Relaxed surfaces of LiK3Ge4 (Pnma)

Miller indices refer to the conventional cell with roughly a = 7.7 Å, b = 9.9 Å, c = 12.4 Å. A slab's termination, or an adsorbate's site, needn't be the most stable one. Unless it was free, the lattice is the bulk crystal's, which may come from another functional.

A (101) slab (32 Ge, 24 K and 8 Li atoms), relaxed in r2SCAN:
64
Lattice="9.8374 0 0 0 14.6197 0 0 0 28.1963" pbc="T T F"
K 2.459 7.523 8.263
K 5.299 4.144 8.37
K 9.458 4.144 8.37
Ge 6.144 7.476 8.566
Ge 8.612 7.476 8.566
Ge 6.123 1.02 9.31
Ge 8.633 1.02 9.31
K 5.185 10.816 9.305
K 9.571 10.816 9.305
K 2.459 1.332 9.438
Ge 7.378 13.439 9.352
Ge 7.378 5.887 10.239
Ge 2.459 12.746 10.251
Ge 7.378 8.395 10.685
Ge 2.459 4.882 10.753
Li 4.972 6.857 10.846
Li 9.784 6.857 10.846
Li 0.005 13.902 10.886
Li 4.914 13.902 10.886
Ge 7.378 0.307 11.491
Ge 2.459 7.409 11.468
K 5.523 3.086 11.956
K 9.233 3.086 11.956
Ge 1.202 12.015 12.348
Ge 3.716 12.015 12.348
Ge 2.459 14.267 12.396
K 7.378 11.468 12.604
Ge 1.208 5.691 12.875
Ge 3.711 5.691 12.875
K 7.378 6.2 13.781
K 0.478 9.074 13.752
K 4.441 9.074 13.752
K 2.459 2.649 14.415
K 5.397 14.395 14.445
K 9.359 14.395 14.445
Ge 6.127 3.158 15.321
Ge 8.629 3.158 15.321
K 2.459 12.001 15.592
Ge 7.378 9.202 15.8
Ge 6.121 11.454 15.848
Ge 8.635 11.454 15.848
K 0.604 5.764 16.24
K 4.314 5.764 16.24
Ge 7.378 1.441 16.728
Ge 2.459 8.542 16.705
Li 4.924 9.567 17.311
Li 9.833 9.567 17.311
Li 0.053 1.993 17.351
Li 4.866 1.993 17.351
Ge 7.378 3.968 17.444
Ge 2.459 0.455 17.512
Ge 7.378 10.723 17.945
Ge 2.459 2.963 17.957
K 7.378 7.518 18.758
Ge 2.459 10.03 18.844
Ge 1.204 7.829 18.886
Ge 3.715 7.829 18.886
K 0.266 12.653 18.892
K 4.653 12.653 18.892
Ge 1.225 1.374 19.63
Ge 3.694 1.374 19.63
K 0.38 4.705 19.827
K 4.539 4.705 19.827
K 7.378 1.327 19.933

A (100) slab (32 Ge, 24 K and 8 Li atoms), relaxed in r2SCAN with the first 36 atoms held:
64
Lattice="9.8374 0 0 0 12.4144 0 0 0 32.4827" pbc="T T F"
Ge 6.128 6.816 12.062
Ge 8.628 6.816 12.062
Ge 1.209 0.608 12.699
Ge 3.709 0.608 12.699
K 7.378 1.236 13.121
K 5.461 10.004 13.092
K 9.295 10.004 13.092
Ge 7.378 4.902 13.263
Li 0 6.207 14.311
Li 4.919 6.207 14.311
Ge 7.378 7.294 14.265
Ge 2.459 5.121 14.357
Ge 2.459 7.512 15.359
K 0.542 2.411 15.53
K 4.377 2.411 15.53
K 2.459 11.178 15.501
Ge 6.128 11.806 15.923
Ge 8.628 11.806 15.923
Ge 1.209 5.599 16.56
Ge 3.709 5.599 16.56
K 7.378 4.971 16.981
K 5.461 8.618 16.953
K 9.295 8.618 16.953
Ge 7.378 1.305 17.124
Ge 7.378 11.328 18.125
Li 0 0 18.172
Li 4.919 0 18.172
Ge 2.459 1.086 18.218
Ge 2.459 11.109 19.219
K 0.542 3.797 19.39
K 4.377 3.797 19.39
K 2.459 7.443 19.362
Ge 6.128 6.816 19.784
Ge 8.628 6.816 19.784
Ge 1.209 0.608 20.42
Ge 3.709 0.608 20.42
K 2.459 12.393 7.695
Ge 6.147 12.01 8.157
Ge 8.61 12.01 8.157
K 5.333 9.021 9.427
K 9.424 9.021 9.427
Ge 7.378 1.375 9.548
Li 4.935 0.122 10.403
Li 9.821 0.122 10.403
Ge 7.378 11.368 10.418
Ge 2.459 1.304 10.602
K 5.015 3.576 11.063
K 9.741 3.576 11.063
Ge 2.459 11.196 11.309
K 2.459 7.579 12.062
K 7.378 1.372 20.42
Ge 7.378 4.989 21.174
K 0.096 9.783 21.42
K 4.823 9.783 21.42
Ge 7.378 7.511 21.88
Ge 2.459 5.161 22.065
Li 0.016 6.329 22.08
Li 4.903 6.329 22.08
Ge 2.459 7.582 22.935
K 0.414 2.814 23.056
K 4.505 2.814 23.056
Ge 1.228 5.803 24.326
Ge 3.691 5.803 24.326
K 7.378 6.186 24.787
